Relaxed structures from a DFT study of an adlayer of Cp on Ru(10-11)

They can include metastable forms and reference structures, such as a clean host or a free molecule. Learned potentials proposed many of the starting structures, and made any amorphous part.

A slab (C35H35Ru96), relaxed in rev-vdW-DF2 with the first 48 atoms held:
166
Lattice="12.7002 0 0 -2.2867 12.4927 0 0 0 25" pbc="T T F"
Ru -0.196 1.928 6
Ru 6.154 1.928 6
Ru 1.54 4.01 6
Ru 7.89 4.01 6
Ru 3.275 6.092 6
Ru 9.625 6.092 6
Ru -1.339 8.174 6
Ru 5.011 8.174 6
Ru 0.396 10.256 6
Ru 6.746 10.256 6
Ru 2.132 12.338 6
Ru 8.482 12.338 6
Ru 2.401 1.528 6.343
Ru 8.751 1.528 6.343
Ru 4.136 3.61 6.343
Ru 10.486 3.61 6.343
Ru -0.478 5.692 6.343
Ru 5.872 5.692 6.343
Ru 1.257 7.774 6.343
Ru 7.607 7.774 6.343
Ru 2.993 9.856 6.343
Ru 9.343 9.856 6.343
Ru -1.622 11.938 6.343
Ru 4.728 11.938 6.343
Ru 4.419 1.61 8.058
Ru 10.769 1.61 8.058
Ru -0.196 3.692 8.058
Ru 6.154 3.692 8.058
Ru 1.54 5.774 8.058
Ru 7.89 5.774 8.058
Ru 3.275 7.856 8.058
Ru 9.625 7.856 8.058
Ru -1.339 9.939 8.058
Ru 5.011 9.939 8.058
Ru 0.396 12.021 8.058
Ru 6.746 12.021 8.058
Ru 0.665 1.21 8.401
Ru 7.015 1.21 8.401
Ru 2.401 3.292 8.401
Ru 8.751 3.292 8.401
Ru 4.136 5.374 8.401
Ru 10.486 5.374 8.401
Ru -0.478 7.456 8.401
Ru 5.872 7.456 8.401
Ru 1.257 9.539 8.401
Ru 7.607 9.539 8.401
Ru 2.993 11.621 8.401
Ru 9.343 11.621 8.401
Ru 2.657 1.325 10.102
Ru 4.405 3.38 10.13
Ru 10.749 3.375 10.13
Ru -0.206 5.476 10.133
Ru 6.151 5.46 10.13
Ru 7.887 7.539 10.139
Ru -1.365 11.715 10.127
Ru 5.019 11.717 10.143
Ru 9.021 1.301 10.169
Ru 1.538 7.552 10.158
Ru 3.264 9.617 10.168
Ru 9.616 9.634 10.151
Ru 5.281 0.877 10.496
Ru 11.618 0.894 10.488
Ru 0.648 2.995 10.473
Ru 6.991 2.979 10.494
Ru 2.392 5.071 10.479
Ru 8.747 5.051 10.48
Ru 4.132 7.153 10.483
Ru 10.474 7.162 10.465
Ru -0.476 9.227 10.491
Ru 5.849 9.244 10.476
Ru 1.239 11.311 10.489
Ru 7.608 11.312 10.498
Ru 0.979 0.986 12.138
Ru 4.429 5.126 12.116
Ru 10.781 5.112 12.11
Ru -0.134 7.192 12.144
Ru 6.215 7.164 12.145
Ru 7.938 9.248 12.145
Ru 7.372 0.941 12.21
Ru 2.723 3.016 12.166
Ru 9.072 3.005 12.178
Ru 1.586 9.28 12.199
Ru 3.282 11.373 12.165
Ru 9.682 11.354 12.173
Ru 0.694 4.733 12.444
Ru 3.573 0.541 12.46
Ru 9.998 0.542 12.532
Ru 5.284 2.646 12.479
Ru 11.646 2.659 12.474
Ru 7.026 4.716 12.485
Ru 2.444 6.747 12.549
Ru 8.802 6.751 12.515
Ru 4.207 8.871 12.493
Ru 10.524 8.883 12.523
Ru 5.914 10.946 12.488
Ru -0.477 11 12.46
C 11.273 7.466 14.005
C 6.904 8.215 14.04
C 7.943 2.131 14.114
C 1.684 2.208 14.073
H 10.877 5.255 14.127
C 10.389 6.272 14.075
H -0.305 7.281 14.125
C 0.25 1.875 14.193
C 8.066 3.604 14.231
C 1.778 3.669 14.19
C 5.482 7.922 14.212
C 7.068 9.668 14.187
C 2.012 10 14.228
C 6.509 1.821 14.256
H 3.114 7.58 14.311
C 0.584 10.244 14.28
H 9.538 10.728 14.294
C 2.707 11.299 14.281
C 0.364 11.68 14.418
H 7.219 12.149 14.39
C 1.677 12.334 14.447
C -0.486 3.094 14.501
C 5.779 3.051 14.535
C 0.46 4.21 14.501
C 6.747 4.161 14.531
C 5.77 10.248 14.523
H -0.056 0.919 14.599
H 2.667 4.15 14.585
H 5.15 6.98 14.636
H 7.604 7.568 14.553
C 4.807 9.154 14.561
H 6.197 0.869 14.676
H 8.65 1.531 14.678
H 2.389 1.623 14.66
H 8.974 4.035 14.651
H 7.951 10.07 14.675
C 10.475 0.012 14.799
C 2.612 6.741 14.843
C 10.639 8.479 14.848
H 2.362 9.162 14.818
H -0.033 9.503 14.767
H 3.638 11.386 14.844
C 9.298 11.582 14.946
H -0.5 12.095 14.942
H 4.145 0.713 15.084
H 11.326 3.075 15.137
H 0.345 5.099 15.126
H 4.364 5.333 15.111
C 9.389 6.555 15.091
H 4.878 3.068 15.158
H 6.615 5.043 15.167
H -1.628 9.402 15.216
H 5.698 11.087 15.223
H 4.008 9.147 15.3
C 3.474 5.795 15.538
H 8.677 5.841 15.498
C 9.566 7.858 15.542
H 0.803 7.838 15.684
C 1.577 7.086 15.809
C 10.484 0.822 15.991
C 9.958 11.859 16.142
H 9.76 1.59 16.259
H 8.958 8.358 16.296
H -1.871 11.339 16.54
C 11.548 0.428 16.793
C 2.952 5.539 16.789
C 1.775 6.347 16.959
H 3.361 4.851 17.527
H 11.8 0.847 17.766
H 1.159 6.389 17.856

A slab (C35H35Ru96), relaxed in rev-vdW-DF2 with the first 48 atoms held:
166
Lattice="12.7002 0 0 -2.2867 12.4927 0 0 0 25" pbc="T T F"
Ru -0.196 1.928 6
Ru 6.154 1.928 6
Ru 1.54 4.01 6
Ru 7.89 4.01 6
Ru 3.275 6.092 6
Ru 9.625 6.092 6
Ru -1.339 8.174 6
Ru 5.011 8.174 6
Ru 0.396 10.256 6
Ru 6.746 10.256 6
Ru 2.132 12.338 6
Ru 8.482 12.338 6
Ru 2.401 1.528 6.343
Ru 8.751 1.528 6.343
Ru 4.136 3.61 6.343
Ru 10.486 3.61 6.343
Ru -0.478 5.692 6.343
Ru 5.872 5.692 6.343
Ru 1.257 7.774 6.343
Ru 7.607 7.774 6.343
Ru 2.993 9.856 6.343
Ru 9.343 9.856 6.343
Ru -1.622 11.938 6.343
Ru 4.728 11.938 6.343
Ru 4.419 1.61 8.058
Ru 10.769 1.61 8.058
Ru -0.196 3.692 8.058
Ru 6.154 3.692 8.058
Ru 1.54 5.774 8.058
Ru 7.89 5.774 8.058
Ru 3.275 7.856 8.058
Ru 9.625 7.856 8.058
Ru -1.339 9.939 8.058
Ru 5.011 9.939 8.058
Ru 0.396 12.021 8.058
Ru 6.746 12.021 8.058
Ru 0.665 1.21 8.401
Ru 7.015 1.21 8.401
Ru 2.401 3.292 8.401
Ru 8.751 3.292 8.401
Ru 4.136 5.374 8.401
Ru 10.486 5.374 8.401
Ru -0.478 7.456 8.401
Ru 5.872 7.456 8.401
Ru 1.257 9.539 8.401
Ru 7.607 9.539 8.401
Ru 2.993 11.621 8.401
Ru 9.343 11.621 8.401
Ru 2.677 1.307 10.15
Ru 9.007 1.304 10.09
Ru 10.754 3.387 10.113
Ru 1.511 7.55 10.1
Ru 3.275 9.649 10.105
Ru 9.602 9.62 10.134
Ru 4.406 3.37 10.159
Ru -0.204 5.463 10.153
Ru 6.154 5.467 10.17
Ru 7.884 7.546 10.152
Ru -1.352 11.71 10.155
Ru 5.001 11.709 10.161
Ru 5.284 0.889 10.463
Ru 11.617 0.894 10.491
Ru 0.657 2.979 10.489
Ru 6.989 2.993 10.481
Ru 2.395 5.073 10.499
Ru 8.745 5.072 10.491
Ru 10.483 7.141 10.475
Ru 4.129 7.154 10.492
Ru -0.498 9.234 10.48
Ru 5.873 9.218 10.504
Ru 1.228 11.326 10.469
Ru 7.606 11.315 10.512
Ru 7.345 0.927 12.132
Ru 9.069 3.021 12.123
Ru 10.841 5.091 12.139
Ru -0.154 7.182 12.132
Ru 1.562 9.292 12.12
Ru 3.303 11.371 12.128
Ru 0.963 0.938 12.204
Ru 2.752 3 12.171
Ru 4.451 5.124 12.191
Ru 6.19 7.174 12.201
Ru 7.908 9.279 12.168
Ru 9.649 11.368 12.171
Ru 2.375 6.843 12.435
Ru 4.134 8.895 12.45
Ru 9.935 0.544 12.477
Ru 3.548 0.562 12.517
Ru 5.307 2.607 12.513
Ru 11.627 2.67 12.454
Ru 0.752 4.713 12.515
Ru 7.078 4.682 12.498
Ru 8.803 6.801 12.546
Ru 10.526 8.876 12.486
Ru -0.43 10.918 12.478
Ru 5.894 10.92 12.522
C 8.211 2.054 14.041
C 2.468 10.418 14.04
C 10.462 6.229 14.105
C 11.276 7.48 14.099
C 0.406 0.352 14.233
C 6.791 1.699 14.184
C 8.312 3.512 14.211
C 3.447 6.207 14.235
C 1.123 9.859 14.231
C 2.345 11.883 14.165
C -0.079 1.707 14.266
C 4.765 5.637 14.267
C 5.736 6.749 14.284
C 3.55 7.657 14.292
C 4.981 7.984 14.293
C 9.676 11.927 14.274
C 10.768 0.269 14.428
C 11.177 1.675 14.396
H 10.934 5.266 14.378
H -0.375 7.442 14.431
C 6.038 2.901 14.513
C 6.994 4.014 14.543
H -0.121 4.137 14.505
C 0.207 10.947 14.528
H 5.866 12.081 14.51
C 0.972 12.204 14.494
H 8.892 1.44 14.62
H 9.205 3.967 14.638
C 9.151 6.552 14.647
C 10.394 8.56 14.563
H 3.318 9.983 14.567
H 6.593 0.786 14.73
H 2.623 5.686 14.694
H 0.962 8.875 14.677
H 3.125 12.428 14.663
H 1.264 0.16 14.85
H 0.514 2.443 14.784
H 2.357 2.901 14.757
C 9.081 7.961 14.754
H 5.391 8.86 14.783
C 0.812 4.58 14.891
H 4.882 4.748 14.871
H 6.652 6.707 14.869
H 2.851 8.201 14.925
H 7.876 10.347 14.867
H 9.75 11.009 14.857
H 10.643 2.434 14.972
C 5.787 11.124 15.031
H 7.696 12.426 15.107
H 3.033 0.556 15.153
H 5.176 2.854 15.188
H 6.875 4.836 15.248
H 8.487 5.862 15.154
H 8.224 8.475 15.173
H 10.733 9.393 15.177
H -0.621 10.792 15.222
C 1.941 3.747 15.316
C 6.943 10.351 15.416
C 0.676 5.586 15.931
H -0.143 6.295 16.024
C 4.798 10.892 16.058
H 3.846 11.399 16.177
C 2.463 4.267 16.485
C 6.646 9.643 16.575
C 1.667 5.395 16.877
H 3.341 3.896 17.015
C 5.322 9.995 16.98
H 7.303 8.95 17.1
H 1.804 5.98 17.785
H 4.82 9.643 17.88

A slab (C40H40Ru96), relaxed in rev-vdW-DF2 with the first 48 atoms held:
176
Lattice="12.7002 0 0 -2.2867 12.4927 0 0 0 25" pbc="T T F"
Ru -0.196 1.928 6
Ru 6.154 1.928 6
Ru 1.54 4.01 6
Ru 7.89 4.01 6
Ru 3.275 6.092 6
Ru 9.625 6.092 6
Ru -1.339 8.174 6
Ru 5.011 8.174 6
Ru 0.396 10.256 6
Ru 6.746 10.256 6
Ru 2.132 12.338 6
Ru 8.482 12.338 6
Ru 2.401 1.528 6.343
Ru 8.751 1.528 6.343
Ru 4.136 3.61 6.343
Ru 10.486 3.61 6.343
Ru -0.478 5.692 6.343
Ru 5.872 5.692 6.343
Ru 1.257 7.774 6.343
Ru 7.607 7.774 6.343
Ru 2.993 9.856 6.343
Ru 9.343 9.856 6.343
Ru -1.622 11.938 6.343
Ru 4.728 11.938 6.343
Ru 4.419 1.61 8.058
Ru 10.769 1.61 8.058
Ru -0.196 3.692 8.058
Ru 6.154 3.692 8.058
Ru 1.54 5.774 8.058
Ru 7.89 5.774 8.058
Ru 3.275 7.856 8.058
Ru 9.625 7.856 8.058
Ru -1.339 9.939 8.058
Ru 5.011 9.939 8.058
Ru 0.396 12.021 8.058
Ru 6.746 12.021 8.058
Ru 0.665 1.21 8.401
Ru 7.015 1.21 8.401
Ru 2.401 3.292 8.401
Ru 8.751 3.292 8.401
Ru 4.136 5.374 8.401
Ru 10.486 5.374 8.401
Ru -0.478 7.456 8.401
Ru 5.872 7.456 8.401
Ru 1.257 9.539 8.401
Ru 7.607 9.539 8.401
Ru 2.993 11.621 8.401
Ru 9.343 11.621 8.401
Ru 2.669 1.315 10.143
Ru 10.742 3.4 10.088
Ru -0.207 5.475 10.133
Ru 6.141 5.46 10.141
Ru 7.877 7.573 10.123
Ru 3.272 9.634 10.127
Ru -1.346 11.705 10.111
Ru 4.985 11.717 10.095
Ru 9.014 1.3 10.17
Ru 4.411 3.377 10.164
Ru 1.505 7.548 10.162
Ru 9.61 9.617 10.164
Ru 5.295 0.885 10.528
Ru 11.62 0.929 10.478
Ru 0.643 3.006 10.479
Ru 7.006 2.969 10.483
Ru 2.422 5.063 10.502
Ru 8.757 5.06 10.487
Ru 4.114 7.146 10.495
Ru 10.506 7.138 10.539
Ru -0.494 9.223 10.484
Ru 5.867 9.239 10.458
Ru 1.277 11.297 10.492
Ru 7.599 11.299 10.477
Ru 0.963 0.983 12.11
Ru 9.099 2.997 12.144
Ru 6.197 7.191 12.091
Ru 1.614 9.254 12.137
Ru 9.661 11.372 12.124
Ru 2.718 2.996 12.186
Ru 4.437 5.13 12.231
Ru 10.748 5.091 12.179
Ru 7.896 9.275 12.213
Ru 3.267 11.308 12.197
Ru 7.365 0.962 12.27
Ru -0.16 7.195 12.283
Ru 3.565 0.487 12.437
Ru 7.046 4.756 12.396
Ru 8.741 6.776 12.437
Ru -0.456 11.008 12.389
Ru 5.895 11.022 12.371
Ru 10.041 0.508 12.543
Ru 5.292 2.618 12.499
Ru 11.653 2.638 12.462
Ru 0.678 4.714 12.459
Ru 2.452 6.754 12.463
Ru 4.28 8.873 12.481
Ru 10.478 8.884 12.524
C 7.85 2.359 13.928
C 0.338 8.612 13.927
C 6.69 3.283 14.032
H 5.288 6.186 14.029
H 3.178 7.69 14.141
C -0.772 9.59 14.061
C 6.175 9.956 14.144
C 1.129 1.542 14.198
C 2.298 2.428 14.24
H 8.876 2.747 14.188
H 11.175 5.62 14.152
H 1.378 8.976 14.16
H 4.257 0.809 14.307
C -0.06 2.38 14.346
C 1.819 3.793 14.299
H 5.909 11.05 14.326
H 3.692 11.427 14.271
C 0.376 3.776 14.421
H 6.87 4.345 14.375
C 10.192 5.188 14.427
H 9.099 7.147 14.395
H -0.515 10.647 14.384
H 9.931 11.29 14.437
H 7.375 12.04 14.394
C 9.021 6.041 14.541
C 7.495 9.483 14.526
C 7.449 1.124 14.602
C 4.374 5.839 14.564
C -0.096 7.396 14.603
C 2.642 11.223 14.572
C 1.655 12.281 14.604
H 1.138 0.569 14.676
H 2.428 4.589 14.697
C 3.209 6.698 14.666
C 5.202 9.036 14.681
H 8.325 10.172 14.651
C 10.466 0.161 14.836
H 3.18 2.17 14.817
C 5.654 2.572 14.78
H 11.801 2.005 14.931
H 0.569 6.602 14.923
C 10.895 8.95 14.873
H 4.195 9.367 14.902
H 8.127 0.382 14.996
H -0.145 4.505 15.041
C 9.412 11.953 15.141
C 6.2 1.349 15.214
H 4.793 3.048 15.234
C -1.331 7.686 15.251
C 10.077 4.193 15.437
H 10.087 9.472 15.38
C 7.267 8.431 15.471
C 8.229 5.524 15.604
C 5.915 8.155 15.558
C 2.326 10.342 15.648
H 10.788 3.408 15.667
C 0.812 12.052 15.724
C 4.514 5.204 15.835
H 5.762 0.699 15.967
C 10.166 0.925 16.04
H 7.289 5.939 15.957
C 2.683 6.562 15.973
H 10.892 7.04 15.984
H 2.849 9.443 15.965
H 2.312 0.215 16.085
C 8.885 4.409 16.147
H 8.041 7.986 16.091
H 9.285 1.533 16.217
H 5.347 4.589 16.161
H 5.45 7.448 16.241
C 1.218 10.859 16.34
H 1.842 7.108 16.395
C 9.844 12.294 16.405
C 3.485 5.641 16.678
H -1.956 11.934 16.902
C 11.171 0.712 16.964
H 8.526 3.805 16.981
H 0.764 10.41 17.223
H 3.347 5.346 17.718
H 11.217 1.144 17.963

A slab (C40H40Ru96), relaxed in rev-vdW-DF2 with the first 48 atoms held:
176
Lattice="12.7002 0 0 -2.2867 12.4927 0 0 0 25" pbc="T T F"
Ru -0.196 1.928 6
Ru 6.154 1.928 6
Ru 1.54 4.01 6
Ru 7.89 4.01 6
Ru 3.275 6.092 6
Ru 9.625 6.092 6
Ru -1.339 8.174 6
Ru 5.011 8.174 6
Ru 0.396 10.256 6
Ru 6.746 10.256 6
Ru 2.132 12.338 6
Ru 8.482 12.338 6
Ru 2.401 1.528 6.343
Ru 8.751 1.528 6.343
Ru 4.136 3.61 6.343
Ru 10.486 3.61 6.343
Ru -0.478 5.692 6.343
Ru 5.872 5.692 6.343
Ru 1.257 7.774 6.343
Ru 7.607 7.774 6.343
Ru 2.993 9.856 6.343
Ru 9.343 9.856 6.343
Ru -1.622 11.938 6.343
Ru 4.728 11.938 6.343
Ru 4.419 1.61 8.058
Ru 10.769 1.61 8.058
Ru -0.196 3.692 8.058
Ru 6.154 3.692 8.058
Ru 1.54 5.774 8.058
Ru 7.89 5.774 8.058
Ru 3.275 7.856 8.058
Ru 9.625 7.856 8.058
Ru -1.339 9.939 8.058
Ru 5.011 9.939 8.058
Ru 0.396 12.021 8.058
Ru 6.746 12.021 8.058
Ru 0.665 1.21 8.401
Ru 7.015 1.21 8.401
Ru 2.401 3.292 8.401
Ru 8.751 3.292 8.401
Ru 4.136 5.374 8.401
Ru 10.486 5.374 8.401
Ru -0.478 7.456 8.401
Ru 5.872 7.456 8.401
Ru 1.257 9.539 8.401
Ru 7.607 9.539 8.401
Ru 2.993 11.621 8.401
Ru 9.343 11.621 8.401
Ru 2.672 1.316 10.14
Ru 4.415 3.377 10.137
Ru 10.775 3.366 10.147
Ru -0.222 5.465 10.127
Ru 6.144 5.472 10.107
Ru 1.52 7.555 10.125
Ru 7.869 7.56 10.148
Ru 3.264 9.639 10.134
Ru 9.013 1.295 10.168
Ru 9.605 9.629 10.153
Ru -1.354 11.716 10.158
Ru 5.001 11.72 10.156
Ru 5.309 0.91 10.536
Ru 11.619 0.887 10.51
Ru 0.659 2.986 10.478
Ru 7.005 2.974 10.476
Ru 2.395 5.046 10.457
Ru 8.768 5.051 10.477
Ru 10.473 7.141 10.492
Ru 4.131 7.158 10.452
Ru -0.507 9.249 10.477
Ru 5.85 9.244 10.486
Ru 1.26 11.315 10.497
Ru 7.61 11.31 10.509
Ru 9.108 3.013 12.149
Ru 4.421 5.161 12.099
Ru -0.167 7.194 12.15
Ru 1.572 9.253 12.147
Ru 1.023 0.953 12.162
Ru 2.7 3.029 12.174
Ru 10.761 5.097 12.16
Ru 6.18 7.21 12.156
Ru 7.928 9.231 12.181
Ru 9.628 11.341 12.215
Ru 3.284 11.357 12.178
Ru 7.325 0.96 12.306
Ru 0.697 4.775 12.428
Ru 7.037 4.797 12.365
Ru 2.416 6.809 12.392
Ru 3.581 0.521 12.474
Ru 9.938 0.492 12.505
Ru 5.277 2.684 12.493
Ru 11.753 2.655 12.506
Ru 8.771 6.713 12.493
Ru 10.511 8.846 12.473
Ru 4.125 8.86 12.458
Ru -0.441 10.948 12.49
Ru 5.88 10.952 12.501
C 7.804 2.441 13.908
C 6.734 3.469 13.983
H 10.314 12.012 14.047
H 8.872 2.778 14.119
C 0.642 8.119 14.108
C 6.807 8.331 14.077
H 4.223 1.116 14.229
H 10.788 1.432 14.249
C 2.074 2.665 14.202
C 5.39 7.944 14.221
C 0.691 9.591 14.193
C 6.874 9.797 14.222
C 0.719 2.058 14.258
C 1.905 4.104 14.322
H 7.025 4.541 14.295
C -0.763 7.739 14.261
H 3.735 11.776 14.278
H 11.006 5.103 14.374
C -0.233 3.136 14.52
C 0.513 4.402 14.532
C -1.557 8.931 14.514
C 4.619 9.143 14.509
C -0.657 10.079 14.467
C 5.545 10.284 14.534
C 3.955 0.094 14.628
H 5.081 6.973 14.615
H 9.438 7.248 14.643
H 1.422 7.521 14.609
H 7.55 7.761 14.612
H 1.552 10.092 14.624
H 7.756 10.27 14.649
C 10.62 0.42 14.689
C 7.323 1.314 14.681
H 2.703 4.772 14.652
H -1.062 6.793 14.698
C 9.385 11.915 14.655
H 0.561 1.114 14.781
H 2.864 2.201 14.787
C 5.667 2.942 14.82
C 10.019 5.121 14.847
C 9.084 6.219 14.788
C 2.82 11.748 14.883
H 7.944 0.495 15.016
H 0.215 5.267 15.125
H 3.706 9.11 15.101
H -0.81 10.955 15.097
H 11.643 2.978 15.212
H 10.274 8.895 15.17
H 5.405 11.119 15.22
C 6.115 1.705 15.324
H 4.875 3.551 15.261
C 3.147 0.032 15.821
C 9.559 4.195 15.788
C 8.069 5.925 15.779
C 9.345 11.215 15.879
C 10.002 0.318 15.978
H 2.221 0.571 16.008
H 10.025 3.254 16.074
H 7.239 6.565 16.069
C 2.691 11.177 16.148
H 5.656 1.175 16.154
H 10.012 10.427 16.21
H 9.249 0.987 16.385
C 8.37 4.706 16.373
H 3.251 7.593 16.399
H 5.069 5.598 16.563
C 3.041 6.561 16.671
H 3.399 10.52 16.651
C 1.482 11.673 16.726
C 8.329 11.778 16.685
C 4.003 5.51 16.77
C 1.807 6.058 17.119
H 7.793 4.223 17.161
H 0.878 6.622 17.213
C 3.346 4.359 17.269
H 3.807 3.394 17.48
C 1.994 4.692 17.484
H 1.12 11.432 17.725
H 8.092 11.474 17.704
H 1.225 4.027 17.875

A slab (C40H40Ru96), relaxed in rev-vdW-DF2 with the first 48 atoms held:
176
Lattice="12.7002 0 0 -2.2867 12.4927 0 0 0 25" pbc="T T F"
Ru -0.196 1.928 6
Ru 6.154 1.928 6
Ru 1.54 4.01 6
Ru 7.89 4.01 6
Ru 3.275 6.092 6
Ru 9.625 6.092 6
Ru -1.339 8.174 6
Ru 5.011 8.174 6
Ru 0.396 10.256 6
Ru 6.746 10.256 6
Ru 2.132 12.338 6
Ru 8.482 12.338 6
Ru 2.401 1.528 6.343
Ru 8.751 1.528 6.343
Ru 4.136 3.61 6.343
Ru 10.486 3.61 6.343
Ru -0.478 5.692 6.343
Ru 5.872 5.692 6.343
Ru 1.257 7.774 6.343
Ru 7.607 7.774 6.343
Ru 2.993 9.856 6.343
Ru 9.343 9.856 6.343
Ru -1.622 11.938 6.343
Ru 4.728 11.938 6.343
Ru 4.419 1.61 8.058
Ru 10.769 1.61 8.058
Ru -0.196 3.692 8.058
Ru 6.154 3.692 8.058
Ru 1.54 5.774 8.058
Ru 7.89 5.774 8.058
Ru 3.275 7.856 8.058
Ru 9.625 7.856 8.058
Ru -1.339 9.939 8.058
Ru 5.011 9.939 8.058
Ru 0.396 12.021 8.058
Ru 6.746 12.021 8.058
Ru 0.665 1.21 8.401
Ru 7.015 1.21 8.401
Ru 2.401 3.292 8.401
Ru 8.751 3.292 8.401
Ru 4.136 5.374 8.401
Ru 10.486 5.374 8.401
Ru -0.478 7.456 8.401
Ru 5.872 7.456 8.401
Ru 1.257 9.539 8.401
Ru 7.607 9.539 8.401
Ru 2.993 11.621 8.401
Ru 9.343 11.621 8.401
Ru 2.646 1.319 10.114
Ru 9.017 1.313 10.129
Ru 4.414 3.389 10.148
Ru 10.755 3.375 10.146
Ru 6.144 5.465 10.149
Ru 1.536 7.549 10.121
Ru 7.841 7.542 10.123
Ru 3.264 9.625 10.132
Ru 9.612 9.656 10.104
Ru -1.358 11.706 10.145
Ru 5.015 11.723 10.118
Ru -0.205 5.469 10.15
Ru 5.27 0.889 10.474
Ru 11.647 0.895 10.541
Ru 0.65 2.977 10.468
Ru 6.99 2.999 10.487
Ru 2.423 5.068 10.498
Ru 8.758 5.055 10.483
Ru 4.148 7.138 10.546
Ru 10.455 7.168 10.477
Ru -0.49 9.212 10.477
Ru 5.843 9.223 10.479
Ru 1.221 11.32 10.476
Ru 7.632 11.309 10.495
Ru 2.763 2.973 12.145
Ru -0.186 7.198 12.137
Ru 1.626 9.242 12.15
Ru 7.913 9.273 12.11
Ru 3.29 11.399 12.107
Ru 1.02 0.988 12.215
Ru 7.349 0.951 12.162
Ru 9.087 2.991 12.17
Ru 4.409 5.097 12.228
Ru 10.798 5.142 12.155
Ru 9.663 11.34 12.22
Ru 6.216 7.202 12.253
Ru 0.717 4.731 12.392
Ru 5.891 10.993 12.39
Ru 3.593 0.516 12.483
Ru 9.939 0.497 12.457
Ru 5.315 2.624 12.495
Ru 11.657 2.628 12.516
Ru 7.058 4.719 12.496
Ru 2.409 6.751 12.486
Ru 8.794 6.81 12.479
Ru 4.197 8.914 12.511
Ru 10.491 8.879 12.48
Ru -0.431 10.941 12.477
C 6.685 8.606 13.924
H 7.727 9.166 13.926
C 1.513 2.346 14.038
C 0.369 3.299 14.019
C 8.046 2.031 14.096
H 2.553 2.817 14.076
C 2.405 9.914 14.131
C 6.611 1.728 14.228
C 8.184 3.494 14.214
C 11.055 5.713 14.242
C -0.724 6.868 14.221
C 5.576 9.555 14.217
C 0.949 9.918 14.194
C 2.874 11.3 14.222
H 0.654 4.406 14.264
H 4.884 5.342 14.27
H 5.844 10.679 14.264
H 10.423 12.081 14.313
H 10.638 1.021 14.407
C 9.696 6.232 14.387
C 9.763 7.678 14.433
C 11.159 8.076 14.37
C 0.497 11.293 14.404
C 1.692 12.162 14.417
C 5.902 2.963 14.523
C 6.874 4.067 14.526
H 3.755 7.56 14.489
C 9.447 11.606 14.498
C 3.809 5.387 14.55
C 3.131 6.673 14.606
C 8.237 12.416 14.55
H 6.279 0.796 14.671
H 8.743 1.423 14.662
H 9.095 3.899 14.65
H 0.23 6.777 14.742
H 0.462 9.084 14.676
H 2.904 9.132 14.696
H 11.347 4.858 14.843
H 3.789 11.494 14.786
C 12.081 2.738 14.931
H -1.2 8.937 14.944
H 8.946 5.692 14.961
C 6.638 7.611 14.969
H 9.031 8.271 14.974
H 4.037 0.525 15.102
H 7.335 6.792 15.09
H -0.33 11.474 15.1
C 1.279 1.463 15.165
H 5.043 2.956 15.19
H 6.762 4.901 15.225
H 11.165 3.211 15.279
C 3.208 4.57 15.538
C 5.049 9.16 15.51
C 9.309 10.614 15.511
H 1.997 0.777 15.602
C 7.405 11.867 15.565
C 0.01 1.689 15.664
C 2.166 6.598 15.66
H 3.456 3.545 15.801
H 10.085 9.923 15.827
C 5.65 7.972 15.906
H 6.429 12.243 15.877
H 1.579 7.434 16.04
H 4.307 9.713 16.086
C 8.067 10.768 16.142
C 2.2 5.308 16.197
H 12.249 1.139 16.484
H 5.385 7.397 16.795
H 1.577 4.931 17.008
H 7.684 10.152 16.955
H 2.309 9.204 17.437
H -0.383 9.054 17.455
C 0.21 9.969 17.495
C 1.622 10.047 17.488
C -0.308 11.291 17.64
C 1.98 11.405 17.626
H -1.362 11.556 17.72
H 2.995 11.798 17.69
C 0.783 12.174 17.726
H 3.016 0.757 17.889
